Relaxed structures from a DFT study of these cases:
- tris(acetylacetonato)iridium adsorbed on a full inhibitor layer of (dimethylamino)trimethylsilane (bound by SiMe3(NMe2) + H* → SiC3H9* + C2H7N; 2.8 per nm²) on amorphous SiO2 with 4.1 OH per nm²
- the reaction O-H* + Ir(acac)3 → O-Ir(acac)2* + Hacac (Ir(acac)3 = tris(acetylacetonato)iridium) at a full inhibitor layer of (dimethylamino)trimethylsilane (bound by SiMe3(NMe2) + H* → SiC3H9* + C2H7N; 2.8 per nm²) on amorphous SiO2 with 4.1 OH per nm²
- the reaction O-[C3H9Si]* + Ir(acac)3 → O-Ir(acac)2* + [C3H9Si]acac (Ir(acac)3 = tris(acetylacetonato)iridium) at a full inhibitor layer of (dimethylamino)trimethylsilane (bound by SiMe3(NMe2) + H* → SiC3H9* + C2H7N; 2.8 per nm²) on amorphous SiO2 with 4.1 OH per nm²
- tris(acetylacetonato)iridium adsorbed on a full inhibitor layer of (dimethylamino)trimethylsilane (bound by SiMe3(NMe2) + H* → SiC3H9* + C2H7N; 2.8 per nm²), less one molecule per cell, on amorphous SiO2 with 4.1 OH per nm²
- the reaction O-H* + Ir(acac)3 → O-Ir(acac)2* + Hacac (Ir(acac)3 = tris(acetylacetonato)iridium) at a full inhibitor layer of (dimethylamino)trimethylsilane (bound by SiMe3(NMe2) + H* → SiC3H9* + C2H7N; 2.8 per nm²), less one molecule per cell, on amorphous SiO2 with 4.1 OH per nm²
- the reaction O-[C3H9Si]* + Ir(acac)3 → O-Ir(acac)2* + [C3H9Si]acac (Ir(acac)3 = tris(acetylacetonato)iridium) at a full inhibitor layer of (dimethylamino)trimethylsilane (bound by SiMe3(NMe2) + H* → SiC3H9* + C2H7N; 2.8 per nm²), less one molecule per cell, on amorphous SiO2 with 4.1 OH per nm²

They can include metastable forms and reference structures, such as a clean host or a free molecule. Learned potentials proposed many of the starting structures, and made any amorphous part.

A slab (C24H57IrO66Si32), relaxed in r2SCAN+rVV10 with the first 34 atoms held:
180
Lattice="12.0481 0 0 -0.1842 12.0409 0 0 0 32.5" pbc="T T F"
H 6.495 8.504 6
H 1.397 2.37 6.221
H 5.891 4.253 6.189
H 11.44 11.547 6.236
O 0.269 11.591 6.618
O 0.771 2.226 6.933
O 8.161 3.645 7.092
H 10.633 4.226 7.212
Si 6.606 3.958 7.436
Si 6.571 8.685 7.449
Si 0.771 0.764 7.654
O 7.192 10.182 7.744
H 2.94 4.14 7.884
Si 9.444 3.98 8.027
O 5.941 2.668 8.148
O 7.549 7.546 8.092
O 5.076 8.57 8.086
O 2.237 0.405 8.21
O 6.488 5.182 8.481
O 9.145 0.083 8.704
O 11.695 0.874 8.784
O 9.067 5.368 8.81
O 3.884 10.753 8.875
O 9.703 2.679 8.951
Si 7.654 6.183 8.968
Si 7.948 10.878 9.001
Si 3.326 0.06 9.347
Si 10.2 1.178 9.301
Si 4.285 9.267 9.312
O 8.806 9.659 9.647
O 2.968 8.441 9.835
O 6.863 11.426 10.101
O 5.329 9.28 10.562
O 2.308 11.819 10.685
Si 3.013 4.304 9.327
O 3.038 5.9 9.453
O 4.471 1.161 9.661
Si 5.355 2.516 9.656
O 4.374 3.742 9.99
O 1.797 3.619 10.151
O 7.293 6.453 10.517
Si 2.859 7.02 10.571
O 6.54 2.638 10.76
O 10.336 1.1 10.907
Si 9.218 9.477 11.208
O 1.414 6.78 11.265
O 11.736 3.28 11.548
O 10.701 10.013 11.482
O 4.14 7.037 11.584
O 9.038 3.186 11.743
Si 1.304 3.33 11.67
O 9.011 7.961 11.706
Si 7.117 11.47 11.72
Si 10.45 2.378 11.911
Si 7.673 7.079 11.946
Si 4.972 8.406 11.919
Si 7.599 2.46 11.965
Si 2.003 0.3 12.132
O 7.895 0.877 12.072
O 8.212 10.367 12.089
O 1.971 1.934 12.204
O 0.32 11.832 12.374
O 6.411 7.964 12.532
O 1.707 4.587 12.646
Si 1.178 6.135 12.742
Si 11.383 10.64 12.81
O 5.927 11.194 12.789
O 3.984 9.255 12.873
O 7.982 5.952 13.052
O 11.718 6.146 13.335
O 2.76 11.636 13.255
O 10.694 1.885 13.419
O 7.071 2.869 13.443
O 0.18 9.392 13.4
O 1.941 7.225 13.695
O 10.291 11.316 13.816
Si 3.357 10.291 13.952
Si 1.126 8.491 14.36
Si 5.942 11.306 14.435
Si 10.219 0.757 14.476
H 4.293 3.432 14.63
Si 8.341 6.15 14.63
O 9.7 7.03 14.732
O 6.094 0.834 14.803
O 8.675 1.143 14.82
Si 7.265 1.938 14.774
H 5.155 4.968 14.805
H 6.627 7.546 14.834
Si 11.237 6.549 14.864
O 2.258 9.523 14.873
O 4.532 10.714 14.959
H 1.901 1.909 15.054
H 0.776 3.27 15.237
O 7.141 10.527 15.159
C 4.592 4.203 15.346
O 8.714 4.78 15.396
O 7.098 6.894 15.364
O 0.12 7.778 15.411
H 8.036 4.151 15.723
H 3.677 4.667 15.723
O 11.055 0.829 15.826
C 1.33 2.499 15.776
H 10.611 4.752 15.921
O 11.404 5.307 15.88
O 7.03 2.891 16.062
H 9.459 8.771 16.15
H 10.097 10.406 16.316
H 2.042 3.013 16.425
H 2.547 6.697 16.525
Si 5.59 3.486 16.741
C 9.387 9.689 16.731
Si 7.662 10.356 16.75
H 1.35 11.407 16.652
Si 0.201 1.439 16.801
H 4.38 1.313 16.925
H 4.267 7.046 16.873
H 3.054 8.315 17.027
C 3.235 7.245 17.166
H 6.51 8.202 17.235
H 8.577 0.641 17.321
H 6.641 5.596 17.501
C 0.928 11.998 17.469
H 6.84 0.436 17.585
C 4.662 2.123 17.6
C 6.483 9.216 17.634
H 5.456 9.586 17.574
H 10.682 3.114 17.698
C 7.626 11.984 17.658
H 9.709 9.463 17.751
H 9.557 5.831 17.917
H 3.745 2.549 18.021
C 6.153 4.742 17.976
H 0.256 11.345 18.033
H 1.938 0.245 18.124
C 11.403 2.417 18.135
H 5.235 1.705 18.431
H 5.307 5.119 18.556
C 2.986 6.882 18.6
H 0.052 3.022 18.72
H 6.858 4.288 18.677
H 6.754 9.171 18.693
H 7.805 11.78 18.719
H 10.852 1.766 18.819
O 1.84 6.373 18.829
C 9.38 5.852 18.997
H 8.51 6.478 19.186
H 4.9 7.564 19.159
H 9.183 4.83 19.317
C 3.988 7.133 19.547
C 10.61 6.37 19.681
H 9.802 8.317 19.786
O 11.513 5.493 19.88
C 10.68 7.73 20.014
H 1.33 1.381 20.146
H 0.394 10.409 20.307
H 3.013 1.849 20.358
O 1.774 4.06 20.384
H 10.681 10.294 20.527
C 11.752 8.417 20.59
Ir 1.232 5.972 20.692
C 11.642 9.893 20.842
C 2.048 1.789 20.863
C 3.966 6.854 20.916
O 0.823 7.915 20.946
H 5.984 7.583 21.157
C 1.6 3.161 21.275
O 2.99 6.359 21.575
H 2.116 1.108 21.708
C 5.186 7.134 21.744
H 11.788 10.091 21.905
H 5.546 6.203 22.187
C 1.022 3.338 22.536
O 0.498 5.668 22.532
H 4.92 7.799 22.568
C 0.511 4.52 23.086
H 0.958 2.456 23.158
H 10.893 4.757 24.387
C 11.951 4.496 24.458
H 0 3.523 24.933
H 0.38 5.256 25.078

A slab (C9H36O60Si32), relaxed in r2SCAN+rVV10 with the first 34 atoms held:
137
Lattice="12.0481 0 0 -0.1842 12.0409 0 0 0 27.5" pbc="T T F"
H 6.495 8.504 6
H 1.397 2.37 6.221
H 5.891 4.253 6.189
H 11.44 11.547 6.235
O 0.269 11.591 6.618
O 0.771 2.226 6.933
O 8.161 3.645 7.092
H 10.633 4.226 7.212
Si 6.606 3.958 7.436
Si 6.571 8.685 7.449
Si 0.771 0.764 7.654
O 7.192 10.182 7.743
H 2.94 4.14 7.884
Si 9.444 3.98 8.027
O 5.941 2.668 8.148
O 7.549 7.546 8.092
O 5.076 8.57 8.086
O 2.237 0.405 8.21
O 6.488 5.182 8.481
O 9.145 0.083 8.704
O 11.695 0.874 8.784
O 9.067 5.368 8.81
O 3.884 10.753 8.875
O 9.703 2.679 8.951
Si 7.654 6.183 8.968
Si 7.948 10.878 9
Si 3.326 0.06 9.347
Si 10.2 1.178 9.301
Si 4.285 9.267 9.312
O 8.806 9.659 9.647
O 2.968 8.441 9.835
O 6.863 11.426 10.101
O 5.329 9.28 10.562
O 2.308 11.819 10.685
Si 3.013 4.302 9.327
O 3.041 5.898 9.452
O 4.472 1.16 9.661
Si 5.356 2.515 9.656
O 4.373 3.74 9.991
O 1.796 3.616 10.149
O 7.29 6.453 10.516
Si 2.86 7.019 10.569
O 6.542 2.639 10.758
O 10.337 1.1 10.907
Si 9.212 9.48 11.212
O 1.414 6.774 11.259
O 10.693 10.014 11.501
O 11.738 3.276 11.556
O 4.139 7.038 11.584
O 9.041 3.187 11.745
Si 1.306 3.326 11.669
O 9.007 7.962 11.704
Si 7.114 11.476 11.719
Si 10.451 2.374 11.916
Si 7.671 7.079 11.943
Si 4.971 8.406 11.919
Si 7.601 2.464 11.965
Si 1.994 0.294 12.13
O 7.898 0.88 12.072
O 8.204 10.369 12.091
O 1.97 1.929 12.201
O 0.31 11.832 12.373
O 6.41 7.962 12.531
O 1.717 4.583 12.642
Si 1.185 6.13 12.737
Si 11.379 10.64 12.827
O 5.916 11.215 12.782
O 3.991 9.258 12.878
O 7.987 5.951 13.046
O 11.727 6.134 13.334
O 2.741 11.624 13.256
O 10.69 1.878 13.423
O 7.07 2.878 13.44
O 0.182 9.396 13.418
O 1.946 7.224 13.685
O 10.298 11.317 13.847
Si 3.353 10.287 13.956
Si 1.134 8.482 14.363
Si 5.928 11.325 14.427
Si 10.209 0.762 14.493
Si 8.352 6.159 14.621
H 4.244 3.525 14.67
O 9.714 7.036 14.718
O 6.085 0.853 14.804
O 8.664 1.152 14.828
Si 7.259 1.953 14.776
H 5.201 5.007 14.782
H 6.629 7.545 14.818
H 1.893 1.803 14.94
Si 11.244 6.54 14.86
O 2.27 9.505 14.882
O 4.519 10.74 14.957
O 7.122 10.535 15.147
H 0.809 3.188 15.172
C 4.61 4.291 15.358
O 8.726 4.789 15.386
O 7.116 6.91 15.355
O 0.135 7.76 15.415
C 1.373 2.407 15.688
H 8.047 4.161 15.712
H 3.738 4.822 15.749
O 11.025 0.861 15.856
H 10.571 4.777 15.926
O 11.391 5.294 15.876
O 7.027 2.918 16.058
H 2.134 2.905 16.291
H 9.282 8.618 16.334
H 9.97 10.24 16.378
H 1.336 11.289 16.557
Si 5.612 3.556 16.742
Si 0.264 1.374 16.762
C 9.229 9.582 16.837
Si 7.533 10.318 16.766
H 4.404 1.391 16.934
H 6.187 8.251 17.114
H 8.551 0.559 17.348
C 0.96 11.898 17.382
H 6.796 0.462 17.534
H 6.737 5.64 17.472
H 5.248 9.707 17.481
C 4.676 2.203 17.611
C 6.236 9.245 17.56
C 7.546 11.955 17.662
H 11.129 3.274 17.828
H 9.519 9.437 17.882
H 2.001 0.13 18.005
H 3.753 2.617 18.027
C 6.198 4.827 17.959
H 0.296 11.271 17.982
C 11.619 2.363 18.178
H 5.248 1.787 18.443
H 5.346 5.267 18.484
H 6.461 9.121 18.623
H 10.887 1.777 18.741
H 6.853 4.375 18.707
H 7.663 11.76 18.733
H 0.361 2.664 18.871

A slab (C24H57IrO66Si32), relaxed in r2SCAN+rVV10 with the first 34 atoms held:
180
Lattice="12.0481 0 0 -0.1842 12.0409 0 0 0 32.5" pbc="T T F"
H 6.495 8.504 6
H 1.397 2.37 6.221
H 5.891 4.253 6.189
H 11.44 11.547 6.236
O 0.269 11.591 6.618
O 0.771 2.226 6.933
O 8.161 3.645 7.092
H 10.633 4.226 7.212
Si 6.606 3.958 7.436
Si 6.571 8.685 7.449
Si 0.771 0.764 7.654
O 7.192 10.182 7.744
H 2.94 4.14 7.884
Si 9.444 3.98 8.027
O 5.941 2.668 8.148
O 7.549 7.546 8.092
O 5.076 8.57 8.086
O 2.237 0.405 8.21
O 6.488 5.182 8.481
O 9.145 0.083 8.704
O 11.695 0.874 8.784
O 9.067 5.368 8.81
O 3.884 10.753 8.875
O 9.703 2.679 8.951
Si 7.654 6.183 8.968
Si 7.948 10.878 9.001
Si 3.326 0.06 9.347
Si 10.2 1.178 9.301
Si 4.285 9.267 9.312
O 8.806 9.659 9.647
O 2.968 8.441 9.835
O 6.863 11.426 10.101
O 5.329 9.28 10.562
O 2.308 11.819 10.685
Si 3.007 4.307 9.331
O 2.971 5.899 9.486
O 4.461 1.173 9.663
Si 5.352 2.525 9.653
O 4.382 3.764 9.982
O 1.813 3.581 10.153
O 7.314 6.458 10.518
Si 2.817 7.03 10.601
O 6.549 2.645 10.74
O 10.354 1.119 10.907
Si 9.174 9.494 11.232
O 1.383 6.774 11.338
O 10.648 10.042 11.545
O 11.761 3.297 11.562
O 4.111 7.042 11.596
O 9.057 3.211 11.719
Si 1.329 3.322 11.679
O 9.003 7.977 11.745
Si 7.099 11.526 11.703
Si 10.465 2.401 11.909
Si 7.615 2.493 11.943
Si 4.989 8.387 11.915
Si 7.682 7.06 11.964
Si 1.997 0.297 12.125
O 7.934 0.911 12.052
O 8.141 10.377 12.098
O 1.994 1.93 12.23
O 0.296 11.876 12.339
O 6.412 7.924 12.526
O 1.764 4.569 12.655
O 5.818 11.376 12.683
Si 1.197 6.097 12.824
Si 11.385 10.686 12.83
O 4.047 9.265 12.889
O 8.019 5.891 13.012
O 2.715 11.59 13.251
O 10.718 1.901 13.415
O 7.056 2.935 13.397
O 0.25 9.471 13.399
O 11.811 5.986 13.588
O 1.94 7.239 13.723
Si 3.385 10.283 13.949
O 10.343 11.373 13.887
Si 5.89 11.471 14.322
Si 1.143 8.518 14.364
Si 10.186 0.825 14.489
Si 8.591 5.727 14.513
H 4.434 3.353 14.676
O 9.266 4.254 14.657
O 6.068 0.97 14.777
O 8.635 1.179 14.778
Si 7.278 2.058 14.759
O 9.719 6.858 14.844
H 5.095 4.98 14.85
O 2.351 9.456 14.892
O 7.166 10.675 14.861
O 4.538 10.822 14.933
H 1.547 2.342 15.007
Si 11.293 6.531 15.069
H 9.631 9.268 15.181
H 1.17 11.57 15.208
C 4.609 4.165 15.39
H 9.885 4.164 15.397
O 0.08 7.904 15.42
O 7.336 5.983 15.518
H 3.627 4.5 15.723
H 6.287 8.153 15.845
O 10.895 1.008 15.916
C 1.217 2.563 16.027
H 0.575 3.445 15.991
O 7.083 2.942 16.085
C 9.424 9.592 16.198
O 11.472 5.464 16.26
Si 7.658 10.118 16.336
C 1.031 11.597 16.288
H 7.595 6.235 16.41
H 4.375 6.906 16.436
H 10.102 10.415 16.435
O 1.955 5.987 16.53
H 2.106 2.804 16.612
H 0.48 10.696 16.569
Si 0.295 1.101 16.698
H 1.109 5.479 16.661
C 6.466 8.753 16.739
H 2.027 11.549 16.736
Si 5.682 3.526 16.765
H 3.241 8.137 16.928
H 9.661 8.757 16.853
H 4.514 1.338 16.952
H 5.516 9.201 17.036
H 8.292 0.304 17.233
C 3.744 7.228 17.269
H 6.793 8.083 17.535
C 4.806 2.128 17.648
C 2.727 6.195 17.555
C 7.493 11.509 17.568
H 6.461 11.859 17.656
H 8.288 2.403 17.924
H 5.858 5.774 17.861
H 3.902 2.51 18.131
C 6.221 4.768 18.071
H 7.312 4.812 18.116
H 4.364 7.445 18.133
O 10.033 4.091 18.17
H 1.617 9.532 18.242
Ir 11.235 5.681 18.319
H 5.437 1.689 18.426
C 11.987 1.098 18.529
O 0.69 4.289 18.531
O 9.56 6.757 18.516
O 0.387 7.294 18.452
H 7.841 11.228 18.567
H 11.252 0.313 18.737
C 2.714 5.504 18.753
H 11.619 2.05 18.909
C 8.624 2.398 18.957
C -0.02 8.386 18.968
H 0.849 0.844 19.08
H 9.191 1.481 19.13
C 1.815 4.486 19.096
H 5.861 4.481 19.062
C 9.513 3.571 19.211
C 9.595 7.864 19.169
H 7.893 9.178 19.23
C 1.064 9.4 19.173
H 3.544 5.692 19.42
C 10.719 8.663 19.374
H 0.674 10.362 19.497
H 7.769 2.392 19.634
H 7.552 7.492 19.665
C 8.279 8.298 19.746
H 2.185 2.507 19.764
H 1.766 9.019 19.919
H 10.554 9.606 19.88
C 2.171 3.515 20.181
O 11.253 5.786 20.31
C 9.731 3.966 20.544
H 3.14 3.729 20.627
H 8.41 8.568 20.795
H 1.391 3.529 20.946
C 10.549 4.984 21.02
H 9.201 3.39 21.291
C 10.668 5.23 22.496
H 10.342 6.248 22.72
H 11.715 5.159 22.796
H 10.078 4.525 23.077

A slab (C19H49IrO64Si32), relaxed in r2SCAN+rVV10 with the first 34 atoms held:
165
Lattice="12.0481 0 0 -0.1842 12.0409 0 0 0 32.5" pbc="T T F"
H 6.495 8.504 6
H 1.397 2.37 6.221
H 5.891 4.253 6.189
H 11.44 11.547 6.236
O 0.269 11.591 6.618
O 0.771 2.226 6.933
O 8.161 3.645 7.092
H 10.633 4.226 7.212
Si 6.606 3.958 7.436
Si 6.571 8.685 7.449
Si 0.771 0.764 7.654
O 7.192 10.182 7.744
H 2.94 4.14 7.884
Si 9.444 3.98 8.027
O 5.941 2.668 8.148
O 7.549 7.546 8.092
O 5.076 8.57 8.086
O 2.237 0.405 8.21
O 6.488 5.182 8.481
O 9.145 0.083 8.704
O 11.695 0.874 8.784
O 9.067 5.368 8.81
O 3.884 10.753 8.875
O 9.703 2.679 8.951
Si 7.654 6.183 8.968
Si 7.948 10.878 9.001
Si 3.326 0.06 9.347
Si 10.2 1.178 9.301
Si 4.285 9.267 9.312
O 8.806 9.659 9.647
O 2.968 8.441 9.835
O 6.863 11.426 10.101
O 5.329 9.28 10.562
O 2.308 11.819 10.685
Si 3.013 4.302 9.326
O 3.028 5.898 9.457
O 4.467 1.163 9.66
Si 5.355 2.516 9.655
O 4.373 3.743 9.99
O 1.794 3.608 10.139
O 7.294 6.477 10.505
Si 2.849 7.021 10.573
O 6.544 2.63 10.749
O 10.339 1.111 10.909
Si 9.184 9.498 11.226
O 1.4 6.77 11.265
O 10.647 10.065 11.546
O 11.739 3.281 11.55
O 4.127 7.036 11.588
O 9.032 3.195 11.738
Si 1.307 3.32 11.659
O 9.015 7.977 11.725
Si 7.094 11.503 11.717
Si 10.443 2.39 11.915
Si 7.693 7.066 11.943
Si 4.989 8.389 11.918
Si 7.592 2.473 11.968
Si 1.987 0.293 12.123
O 7.915 0.891 12.074
O 8.146 10.362 12.101
O 1.981 1.928 12.193
O 0.293 11.866 12.37
O 6.414 7.913 12.538
O 1.729 4.573 12.634
Si 1.171 6.108 12.737
O 5.856 11.302 12.745
O 4.028 9.25 12.888
Si 11.355 10.693 12.856
O 8.053 5.882 12.958
O 2.714 11.596 13.248
O 10.692 1.906 13.426
O 7.019 2.903 13.417
O 11.724 6.07 13.367
O 0.173 9.448 13.437
O 1.911 7.218 13.683
Si 3.362 10.278 13.946
O 10.314 11.383 13.912
Si 1.106 8.485 14.348
Si 5.899 11.406 14.39
Si 10.176 0.842 14.524
Si 8.513 5.742 14.508
H 1.803 1.648 14.683
H 4.127 3.313 14.68
H 4.963 4.859 14.658
O 6.082 0.913 14.812
O 8.633 1.214 14.849
Si 7.242 2.057 14.804
O 9.086 4.254 14.788
O 9.703 6.808 14.843
Si 11.284 6.454 14.913
O 2.293 9.46 14.865
O 4.509 10.785 14.949
H 6.527 6.593 14.959
O 7.121 10.585 15.022
C 4.441 4.152 15.306
H 1.048 3.081 15.383
H 9.848 4.225 15.391
O 7.207 6.089 15.414
O 0.081 7.785 15.395
H 9.546 9.139 15.445
C 1.521 2.123 15.622
H 3.535 4.64 15.68
O 10.952 1.018 15.92
O 11.528 5.219 15.912
H 0.648 10.795 15.968
O 6.945 2.968 16.092
H 2.442 2.332 16.167
C 9.384 9.596 16.42
H 10.108 10.404 16.535
Si 0.384 1.084 16.648
Si 7.636 10.199 16.557
Si 5.529 3.591 16.711
H 6.698 7.914 16.805
C 0.78 11.375 16.88
H 2.977 8.615 17.016
H 4.472 1.359 17.065
H 5.456 9.16 17.051
H 9.598 8.827 17.164
C 6.498 8.893 17.243
H 1.837 11.322 17.154
H 8.425 0.439 17.333
H 5.451 5.907 17.58
H 6.726 0.098 17.681
C 4.695 2.229 17.688
O 1.445 6.332 17.675
H 0.198 10.881 17.661
C 7.544 11.705 17.657
C 5.939 4.983 17.893
H 7.009 5.189 17.908
Ir 11.762 5.373 17.88
H 3.717 7.311 17.949
O 10.073 4.292 18.021
C 2.96 8.093 17.977
H 3.76 2.59 18.128
H 8.109 2.872 18.078
C 1.608 7.49 18.178
C 0.214 1.839 18.342
H 0.195 2.935 18.315
H 6.625 8.796 18.325
H 5.339 1.904 18.51
O 10.737 6.808 18.69
H 7.806 11.421 18.682
H 3.199 8.817 18.754
H 11.355 1.508 18.854
H 5.606 4.753 18.909
C 0.618 8.229 18.85
H 1.072 1.551 18.956
C 8.462 2.97 19.101
C 9.691 3.824 19.145
C 11.339 7.894 19.055
H 0.921 9.197 19.225
H 8.684 1.98 19.505
H 9.39 8.618 19.55
H 10.66 9.867 19.563
H 7.675 3.406 19.721
O 0.283 5.167 19.801
C 10.428 8.828 19.798
C 10.33 4 20.384
C 11.559 4.598 20.65
H 10.56 8.68 20.873
H 9.831 3.544 21.229
C 0.073 4.56 22.041
H 0.907 3.854 22.069
H 0.472 5.54 22.303
H 11.378 4.254 22.774

A slab (C9H36O60Si32), relaxed in r2SCAN+rVV10 with the first 34 atoms held:
137
Lattice="12.0481 0 0 -0.1842 12.0409 0 0 0 27.5" pbc="T T F"
H 6.495 8.504 6
H 1.397 2.37 6.221
H 5.891 4.253 6.189
H 11.44 11.547 6.235
O 0.269 11.591 6.618
O 0.771 2.226 6.933
O 8.161 3.645 7.092
H 10.633 4.226 7.212
Si 6.606 3.958 7.436
Si 6.571 8.685 7.449
Si 0.771 0.764 7.654
O 7.192 10.182 7.743
H 2.94 4.14 7.884
Si 9.444 3.98 8.027
O 5.941 2.668 8.148
O 7.549 7.546 8.092
O 5.076 8.57 8.086
O 2.237 0.405 8.21
O 6.488 5.182 8.481
O 9.145 0.083 8.704
O 11.695 0.874 8.784
O 9.067 5.368 8.81
O 3.884 10.753 8.875
O 9.703 2.679 8.951
Si 7.654 6.183 8.968
Si 7.948 10.878 9
Si 3.326 0.06 9.347
Si 10.2 1.178 9.301
Si 4.285 9.267 9.312
O 8.806 9.659 9.647
O 2.968 8.441 9.835
O 6.863 11.426 10.101
O 5.329 9.28 10.562
O 2.308 11.819 10.685
Si 3.025 4.303 9.328
O 3.056 5.898 9.45
O 4.474 1.159 9.663
Si 5.363 2.511 9.658
O 4.383 3.736 9.996
O 1.805 3.621 10.152
O 7.311 6.461 10.519
Si 2.867 7.019 10.568
O 6.562 2.628 10.756
O 10.329 1.073 10.904
O 1.417 6.765 11.249
Si 9.2 9.483 11.219
O 10.674 10.036 11.514
O 11.747 3.243 11.553
O 4.137 7.038 11.588
Si 1.318 3.321 11.67
O 9.018 7.967 11.725
Si 7.099 11.476 11.715
O 9.064 3.164 11.813
Si 10.479 2.323 11.919
Si 4.976 8.405 11.924
Si 7.595 2.442 11.983
Si 7.671 7.093 11.958
Si 1.993 0.291 12.132
O 7.915 0.869 12.081
O 8.172 10.358 12.093
O 1.984 1.928 12.201
O 0.3 11.847 12.374
O 6.413 7.97 12.52
O 1.703 4.581 12.647
Si 1.179 6.133 12.729
O 5.862 11.27 12.736
Si 11.367 10.657 12.838
O 3.99 9.258 12.877
O 7.978 5.95 13.04
O 11.715 6.144 13.317
O 2.729 11.614 13.258
O 10.707 1.85 13.433
O 7.06 2.882 13.446
O 0.175 9.416 13.427
H 9.386 3.846 13.602
O 1.927 7.23 13.681
O 10.286 11.326 13.864
Si 3.356 10.283 13.959
Si 1.124 8.491 14.365
Si 5.919 11.353 14.384
Si 10.193 0.764 14.527
O 9.402 4.253 14.478
Si 8.618 5.69 14.502
H 4.135 3.469 14.696
O 6.097 0.867 14.802
Si 7.25 1.995 14.821
O 8.662 1.195 14.869
Si 11.308 6.485 14.886
O 9.726 6.828 14.851
O 2.272 9.5 14.886
O 4.524 10.761 14.948
H 2.047 1.506 15.019
H 0.947 2.891 15.009
H 5.029 4.969 14.987
O 7.153 10.545 14.994
O 0.116 7.772 15.414
C 4.446 4.179 15.467
C 1.474 2.185 15.656
H 11.162 4.461 15.666
O 7.523 5.656 15.677
H 9.646 9.074 15.681
O 11.008 0.87 15.888
H 3.542 4.638 15.875
O 11.683 5.249 15.864
H 7.366 4.741 15.963
O 6.939 2.94 16.096
H 2.189 2.763 16.239
H 6.627 7.753 16.286
Si 7.551 10.045 16.543
C 9.36 9.646 16.562
H 9.97 10.551 16.594
H 1.153 11.072 16.576
H 4.367 1.112 16.795
Si 0.302 1.269 16.772
Si 5.451 3.362 16.804
H 5.419 8.88 16.922
C 6.473 8.594 16.963
H 9.609 9.044 17.44
C 0.874 11.734 17.4
H 7.933 0.306 17.475
C 4.607 1.876 17.535
C 7.188 11.442 17.722
H 6.124 11.686 17.722
H 11.437 3.318 17.849
H 6.232 5.503 17.818
H 3.674 2.201 18.004
H 6.685 8.24 17.976
H 0.186 11.187 18.049
H 1.783 11.939 17.972
C 11.785 2.339 18.184
C 5.868 4.541 18.179
H 5.222 1.428 18.317
H 10.973 1.859 18.735
H 7.457 11.151 18.741
H 6.624 4.114 18.842
H 4.972 4.727 18.778
H 0.558 2.509 18.886
